Relaxed crystal structures

Mg3TiO4 (I4/mmm), relaxed in r2SCAN+U:
{"group": "I4/mmm", "cell": {"a": 4.261, "c": 8.64}, "sites": [["Ti", "2a", 0, 0, 0], ["Mg", "2b", 0, 0, 0.5], ["Mg", "4d", 0, 0.5, 0.25], ["O", "4c", 0, 0.5, 0], ["O", "4e", 0, 0, 0.2621]]}

Mg4TiO5 (P2/c), relaxed in r2SCAN+U:
{"group": "P2/c", "cell": {"a": 12.546, "b": 2.973, "c": 5.138, "beta": 97.39}, "sites": [["Mg", "4g", 0.2072, 0.249, 0.1574], ["Mg", "4g", 0.4024, 0.2502, 0.5526], ["Ti", "2e", 0, 0.7717, 0.25], ["O", "2f", 0.5, 0.2502, 0.25], ["O", "4g", 0.1118, 0.2603, 0.4619], ["O", "4g", 0.3048, 0.2491, 0.8552]]}

Li2ZnTiO4 (I-42m), relaxed in r2SCAN+U:
{"group": "I-42m", "cell": {"a": 4.469, "c": 8.845}, "sites": [["Ti", "2a", 0, 0, 0], ["Zn", "2b", 0, 0, 0.5], ["Li", "4d", 0, 0.5, 0.25], ["O", "8i", 0.2367, 0.2367, 0.1188]]}

Li2ZnTiO4 (Pmn21), relaxed in r2SCAN+U:
{"group": "Pmn2_1", "cell": {"a": 6.376, "b": 5.527, "c": 5.02}, "sites": [["Li", "4b", 0.2492, 0.3352, 0.99], ["Zn", "2a", 0.5, 0.8252, 0.9916], ["Ti", "2a", 0, 0.8313, -0.0047], ["O", "4b", 0.2373, 0.6746, 0.8831], ["O", "2a", 0, 0.1459, 0.8837], ["O", "2a", 0.5, 0.1647, 0.8583]]}

Li2ZnTiO4 (Pmn21), relaxed in r2SCANh:
{"group": "Pmn2_1", "cell": {"a": 6.359, "b": 5.518, "c": 5.005}, "sites": [["Li", "4b", 0.2492, 0.3352, 0.99], ["Zn", "2a", 0.5, 0.8261, 0.9915], ["Ti", "2a", 0, 0.831, 0.9954], ["O", "4b", 0.2368, 0.6749, 0.8836], ["O", "2a", 0, 0.1444, 0.8842], ["O", "2a", 0.5, 0.1651, 0.8574]]}
